Relaxed crystal structures

Ag2Zr(SeO3)2F2 (Cmce), relaxed in HSE06:
{"group": "Cmce", "cell": {"a": 7.403, "b": 31.787, "c": 6.446}, "sites": [["Ag", "8d", 0.2139, 0, 0], ["Ag", "8e", 0.25, 0.2333, 0.25], ["Zr", "8e", 0.25, 0.119, 0.25], ["Se", "8f", 0, 0.0749, 0.6476], ["Se", "8f", 0, 0.1793, 0.884], ["O", "8f", 0, 0.025, 0.7264], ["O", "8f", 0, 0.232, 0.901], ["O", "16g", 0.1811, 0.0736, 0.4812], ["O", "16g", 0.1805, 0.1685, 0.0385], ["F", "8f", 0, 0.0947, 0.1182], ["F", "8f", 0, 0.1434, 0.3887]]}

Ag2ZrO3 (C2/m), relaxed in HSE06:
{"group": "C2/m", "cell": {"a": 5.782, "b": 9.988, "c": 6.656, "beta": 107.08}, "sites": [["Ag", "2a", 0, 0, 0], ["Ag", "2d", 0.5, 0, 0.5], ["Ag", "4h", 0, 0.1834, 0.5], ["Zr", "4g", 0, 0.3336, 0], ["O", "4i", 0.4593, 0, 0.1797], ["O", "8j", 0.8634, 0.1956, 0.1758]]}

HfZrO2S2 (Pmma), relaxed in HSE06:
{"group": "Pmma", "cell": {"a": 5.049, "b": 5.05, "c": 6.348}, "sites": [["Zr", "2e", 0.25, 0, 0.1971], ["Hf", "2f", 0.25, 0.5, 0.8053], ["S", "2e", 0.25, 0, 0.6286], ["S", "2f", 0.25, 0.5, 0.3727], ["O", "4g", 0, 0.2513, 0]]}

Zr3O4S2 (I4/mmm), relaxed in HSE06:
{"group": "I4/mmm", "cell": {"a": 3.581, "c": 17.776}, "sites": [["Zr", "2a", 0, 0, 0], ["Zr", "4e", 0, 0, 0.3586], ["O", "8g", 0, 0.5, 0.0709], ["S", "4e", 0, 0, 0.2044]]}

Zr5O6S4 (I4/mmm), relaxed in HSE06:
{"group": "I4/mmm", "cell": {"a": 3.58, "c": 30.48}, "sites": [["Zr", "2a", 0, 0, 0], ["Zr", "4e", 0, 0, 0.4175], ["Zr", "4e", 0, 0, 0.2092], ["S", "4e", 0, 0, 0.1192], ["S", "4e", 0, 0, 0.3276], ["O", "8g", 0, 0.5, 0.0414], ["O", "4d", 0, 0.5, 0.25]]}

Zr2NbO2N3 (Cmcm), relaxed in HSE06:
{"group": "Cmcm", "cell": {"a": 4.041, "b": 10.447, "c": 10.295}, "sites": [["Nb", "4c", 0, 0.1961, 0.25], ["Zr", "8f", 0, 0.1439, 0.5663], ["N", "4c", 0, 0.7452, 0.25], ["O", "8f", 0, 0.046, 0.1199], ["N", "8f", 0, 0.2978, 0.082]]}

Zr2NbO2N3 (Cmcm), relaxed in HSE06:
{"group": "Cmcm", "cell": {"a": 3.889, "b": 10.618, "c": 10.642}, "sites": [["Nb", "4c", 0, 0.1671, 0.25], ["Zr", "8f", 0, 0.1364, 0.5697], ["N", "4c", 0, 0.7481, 0.25], ["N", "8f", 0, 0.0511, 0.1163], ["O", "8f", 0, 0.3044, 0.0689]]}

Ba3PbZrO7 (I4mm), relaxed in HSE06:
{"group": "I4mm", "cell": {"a": 4.246, "c": 21.71}, "sites": [["Ba", "2a", 0, 0, 0.5], ["Ba", "2a", 0, 0, 0.3146], ["Ba", "2a", 0, 0, 0.6851], ["Zr", "2a", 0, 0, 0.0984], ["Pb", "2a", 0, 0, 0.9024], ["O", "2a", 0, 0, 0.0016], ["O", "2a", 0, 0, 0.193], ["O", "2a", 0, 0, 0.8035], ["O", "4b", 0, 0.5, 0.0972], ["O", "4b", 0, 0.5, 0.904]]}

Zr25O30SeS19 (I4), relaxed in HSE06:
{"group": "I4", "cell": {"a": 8.012, "c": 30.54}, "sites": [["Zr", "2a", 0, 0, 0], ["Zr", "8c", 0.2002, 0.3992, -0.0004], ["Zr", "2a", 0, 0, 0.4174], ["Zr", "8c", 0.2001, 0.4001, 0.4174], ["Zr", "2a", 0, 0, 0.5822], ["Zr", "8c", 0.1971, 0.3988, 0.5819], ["Zr", "2a", 0, 0, 0.2112], ["Zr", "8c", 0.2001, 0.4001, 0.2093], ["Zr", "2a", 0, 0, 0.7908], ["Zr", "8c", 0.1993, 0.3997, 0.791], ["Se", "2a", 0, 0, 0.1203], ["S", "8c", 0.2004, 0.3998, 0.119], ["S", "2a", 0, 0, 0.8807], ["S", "8c", 0.2, 0.4, 0.8807], ["S", "2a", 0, 0, 0.3276], ["S", "8c", 0.2001, 0.4001, 0.3277], ["S", "2a", 0, 0, 0.6725], ["S", "8c", 0.198, 0.3994, 0.6728], ["O", "4b", 0, 0.5, 0.0409], ["O", "8c", 0.1006, 0.2003, 0.041], ["O", "8c", 0.4008, 0.3002, 0.041], ["O", "4b", 0, 0.5, 0.9584], ["O", "8c", 0.1, 0.1999, 0.9584], ["O", "8c", 0.3999, 0.3, 0.9584], ["O", "4b", 0, 0.5, 0.2503], ["O", "8c", 0.1003, 0.2005, 0.2505], ["O", "8c", 0.4002, 0.3001, 0.2502]]}

Zr25O30SeS19 (C2), relaxed in HSE06:
{"group": "I2", "cell": {"a": 8.036, "b": 30.761, "c": 8.035, "beta": 90}, "sites": [["Zr", "2a", 0, 0, 0], ["Zr", "4c", 0.1988, 0.0016, 0.4042], ["Zr", "4c", 0.5966, 0.001, 0.1993], ["Zr", "2a", 0, 0.4203, 0], ["Zr", "4c", 0.2025, 0.4191, 0.399], ["Zr", "4c", 0.5988, 0.4192, 0.2003], ["Zr", "2a", 0, 0.5812, 0], ["Zr", "4c", 0.2107, 0.5825, 0.4055], ["Zr", "4c", 0.595, 0.5828, 0.2163], ["Zr", "2a", 0, 0.2142, 0], ["Zr", "4c", 0.2223, 0.2023, 0.385], ["Zr", "4c", 0.6034, 0.2104, 0.1998], ["Zr", "2a", 0, 0.7887, 0], ["Zr", "4c", 0.1994, 0.7911, 0.3979], ["Zr", "4c", 0.6124, 0.7987, 0.2203], ["O", "2a", 0, 0.1027, 0], ["S", "4c", 0.2006, 0.1173, 0.3976], ["S", "4c", 0.6008, 0.1194, 0.199], ["S", "2a", 0, 0.8815, 0], ["S", "4c", 0.2005, 0.8823, 0.4001], ["S", "4c", 0.6022, 0.8841, 0.2014], ["S", "2a", 0, 0.3312, 0], ["S", "4c", 0.1991, 0.329, 0.4014], ["S", "4c", 0.5944, 0.3289, 0.1977], ["S", "2a", 0, 0.6699, 0], ["S", "4c", 0.2092, 0.6714, 0.4096], ["S", "4c", 0.5925, 0.6714, 0.213], ["O", "2b", 0, 0.0427, 0.5], ["O", "2b", 0.5, 0.0427, 0], ["O", "4c", 0.1001, 0.0404, 0.2007], ["O", "4c", 0.7979, 0.0405, 0.0997], ["O", "4c", 0.3983, 0.0418, 0.2991], ["O", "4c", 0.7007, 0.0421, 0.3972], ["O", "2b", 0, 0.9599, 0.5], ["O", "2b", 0.5, 0.9598, 0], ["O", "4c", 0.0995, 0.9592, 0.2008], ["O", "4c", 0.8008, 0.9594, 0.099], ["O", "4c", 0.3988, 0.9599, 0.3006], ["O", "4c", 0.7003, 0.9602, 0.3991], ["Se", "2b", 0, 0.2497, 0.5], ["O", "2b", 0.5, 0.2498, 0], ["O", "4c", 0.0997, 0.2528, 0.1851], ["O", "4c", 0.7947, 0.2522, 0.1034], ["O", "4c", 0.3968, 0.2487, 0.2939], ["O", "4c", 0.6854, 0.2489, 0.4]]}
